Relaxed surfaces of Mg3Ag2 (R-3m)

Miller indices refer to the conventional cell with roughly a = 4.7 Å, c = 29.1 Å. A slab's termination, or an adsorbate's site, needn't be the most stable one. Unless it was free, the lattice is the bulk crystal's, which may come from another functional.

A (11-20) slab (20 Ag and 30 Mg atoms), relaxed in r2SCAN:
50
Lattice="8.171 0 0 2.7237 9.6826 0 0 0 23.835" pbc="T T F"
Mg 0 0 6.864
Mg 2.822 1.086 6.957
Mg 8.073 8.597 6.957
Mg 8.223 3.033 7.209
Mg 5.447 4.841 7.212
Mg 2.672 6.65 7.209
Ag 5.527 1.842 7.317
Ag 5.367 7.84 7.317
Ag 2.774 3.852 7.397
Ag 8.121 5.83 7.397
Mg 4.085 0 9.422
Mg 6.913 1.049 9.501
Ag 1.474 1.831 9.519
Ag 9.421 7.852 9.519
Mg 3.981 8.633 9.501
Mg 4.16 2.973 9.616
Ag 6.839 3.886 9.58
Mg 1.362 4.841 9.604
Ag 4.055 5.797 9.58
Mg 6.735 6.71 9.616
Mg 0 0 11.918
Mg 2.79 1.08 11.918
Ag 5.564 1.817 11.918
Mg 8.229 2.968 11.918
Ag 2.75 3.915 11.918
Mg 5.447 4.841 11.918
Ag 8.144 5.768 11.918
Mg 2.666 6.714 11.918
Ag 5.331 7.866 11.918
Mg 8.104 8.603 11.918
Mg 4.16 2.973 14.219
Mg 1.362 4.841 14.231
Mg 6.735 6.71 14.219
Mg 6.913 1.049 14.334
Ag 1.474 1.831 14.316
Ag 6.839 3.886 14.255
Ag 4.055 5.797 14.255
Ag 9.421 7.852 14.316
Mg 3.981 8.633 14.334
Mg 4.085 0 14.413
Ag 2.774 3.852 16.438
Ag 8.121 5.83 16.438
Ag 5.527 1.842 16.518
Ag 5.367 7.84 16.518
Mg 8.223 3.033 16.626
Mg 5.447 4.841 16.623
Mg 2.672 6.65 16.626
Mg 2.822 1.086 16.878
Mg 8.073 8.597 16.878
Mg 0 0 16.971

A (1 0 -1 10) slab (20 Ag and 30 Mg atoms), relaxed in r2SCAN:
50
Lattice="4.7175 0 0 0 16.7096 0 0 0 24.105" pbc="T T F"
Mg 0 11.9 7.01
Mg 2.359 10.079 7.123
Mg 0 15.252 7.23
Mg 0 5.069 7.318
Mg 0 8.23 7.302
Ag 2.359 0.231 7.429
Mg 0 1.783 7.372
Ag 2.359 3.477 7.501
Ag 2.359 6.696 7.499
Ag 2.359 13.333 7.549
Ag 0 10.113 9.473
Mg 0 13.38 9.561
Mg 2.359 15.208 9.571
Mg 2.359 1.839 9.704
Ag 0 3.479 9.683
Ag 0 6.737 9.714
Mg 2.359 8.413 9.709
Ag 0 0.056 9.83
Mg 2.359 5.083 9.8
Mg 2.359 11.584 9.775
Ag 2.359 13.438 11.904
Mg 0 1.869 12
Mg 0 5.169 12.05
Ag 2.359 6.83 12
Mg 2.359 0.061 12.053
Mg 0 8.416 12.053
Ag 2.359 10.002 12.105
Mg 0 11.664 12.055
Mg 0 14.964 12.105
Ag 2.359 3.394 12.201
Ag 0 0.066 14.275
Mg 2.359 5.248 14.33
Mg 2.359 11.749 14.305
Mg 2.359 8.419 14.396
Ag 0 10.095 14.391
Ag 0 13.353 14.422
Mg 2.359 14.993 14.401
Mg 2.359 1.625 14.534
Mg 0 3.453 14.544
Ag 0 6.719 14.632
Ag 2.359 3.499 16.556
Ag 2.359 10.137 16.606
Ag 2.359 13.355 16.604
Mg 0 15.05 16.733
Ag 2.359 16.601 16.676
Mg 0 8.602 16.803
Mg 0 11.763 16.787
Mg 0 1.58 16.875
Mg 2.359 6.753 16.982
Mg 0 4.932 17.095

A (0001) slab (16 Ag and 24 Mg atoms), relaxed in r2SCAN:
40
Lattice="4.7175 0 0 0 8.171 0 0 0 33.7653" pbc="T T F"
Mg 0 8.096 7.387
Mg 2.359 6.405 8.183
Mg 0 2.809 8.368
Ag 2.359 1.087 8.835
Ag 0 5.5 9.244
Mg 2.359 3.965 10.069
Mg 0 0.038 10.287
Ag 2.359 6.742 10.99
Ag 0 2.783 11.179
Mg 2.359 1.332 11.98
Mg 0 5.484 12.089
Ag 2.359 4.064 12.903
Ag 0 0.043 13.053
Mg 2.359 6.802 13.841
Mg 0 2.74 13.92
Ag 2.359 1.341 15.026
Ag 0 5.471 15.064
Mg 2.359 4.071 15.725
Mg 0 0.019 15.818
Mg 2.359 6.767 16.848
Mg 0 2.766 16.917
Mg 2.359 1.343 17.947
Mg 0 5.462 18.041
Ag 0 0.021 18.739
Ag 2.359 4.062 18.701
Mg 2.359 6.793 19.846
Mg 0 2.731 19.924
Ag 2.359 1.318 20.712
Ag 0 5.469 20.863
Mg 2.359 4.049 21.677
Mg 0 0.029 21.786
Ag 2.359 6.749 22.586
Ag 0 2.79 22.776
Mg 2.359 1.324 23.478
Mg 0 5.568 23.696
Ag 2.359 4.033 24.521
Ag 0 0.275 24.93
Mg 2.359 6.724 25.398
Mg 0 3.128 25.582
Mg 2.359 1.436 26.379

A (10-17) slab (32 Ag and 48 Mg atoms), relaxed in r2SCAN:
80
Lattice="4.7175 0 0 0 27.1755 0 0 0 26.0452" pbc="T T F"
Mg 0 10.355 7.526
Ag 2.359 12.106 7.716
Mg 2.359 0.166 7.768
Mg 0 13.633 7.779
Ag 0 25.883 7.825
Ag 2.359 15.2 8.213
Ag 0 1.684 8.261
Mg 2.359 3.223 8.262
Mg 2.359 18.575 8.319
Mg 0 16.755 8.376
Mg 0 5.079 8.538
Mg 2.359 6.949 8.523
Mg 0 20.282 8.844
Ag 0 8.136 9.406
Ag 2.359 21.7 9.421
Mg 0 23.522 9.369
Mg 2.359 9.994 9.508
Ag 2.359 25.128 9.49
Ag 0 11.678 9.96
Mg 2.359 13.219 10.227
Mg 0 26.746 10.321
Ag 2.359 1.293 10.407
Ag 0 14.832 10.454
Mg 0 2.929 10.745
Ag 2.359 4.706 10.668
Mg 2.359 16.506 10.665
Ag 0 18.147 10.942
Mg 2.359 19.622 11.276
Mg 0 6.023 11.405
Mg 2.359 7.775 11.412
Mg 0 21.487 11.574
Mg 2.359 23.311 11.661
Mg 0 9.587 11.838
Ag 2.359 11.104 12.225
Ag 0 24.629 12.378
Mg 2.359 26.433 12.372
Mg 0 12.907 12.508
Ag 2.359 14.559 12.653
Ag 0 0.93 12.758
Mg 2.359 2.505 12.983
Mg 0 16.072 13.062
Ag 2.359 17.646 13.287
Ag 0 4.017 13.392
Mg 2.359 5.67 13.537
Mg 0 19.319 13.673
Ag 2.359 21.123 13.667
Ag 0 7.472 13.821
Mg 2.359 8.99 14.207
Mg 0 22.441 14.384
Mg 2.359 24.266 14.471
Mg 0 10.802 14.633
Mg 2.359 12.554 14.64
Mg 0 26.13 14.769
Ag 2.359 0.43 15.103
Mg 2.359 15.648 15.3
Mg 0 2.07 15.38
Ag 0 13.87 15.377
Ag 2.359 3.745 15.592
Ag 0 17.284 15.638
Mg 2.359 19.006 15.724
Mg 0 5.358 15.818
Ag 2.359 6.899 16.085
Mg 0 8.583 16.537
Ag 2.359 10.44 16.639
Ag 0 20.625 16.555
Ag 0 24.053 16.624
Mg 2.359 22.23 16.676
Mg 2.359 25.47 17.201
Mg 0 11.628 17.523
Mg 2.359 13.498 17.507
Mg 0 0.002 17.726
Mg 2.359 1.822 17.669
Ag 0 3.377 17.832
Mg 0 15.353 17.783
Ag 2.359 16.893 17.784
Ag 2.359 19.869 18.22
Mg 2.359 4.944 18.266
Ag 0 6.471 18.329
Mg 0 18.411 18.277
Mg 2.359 8.222 18.52
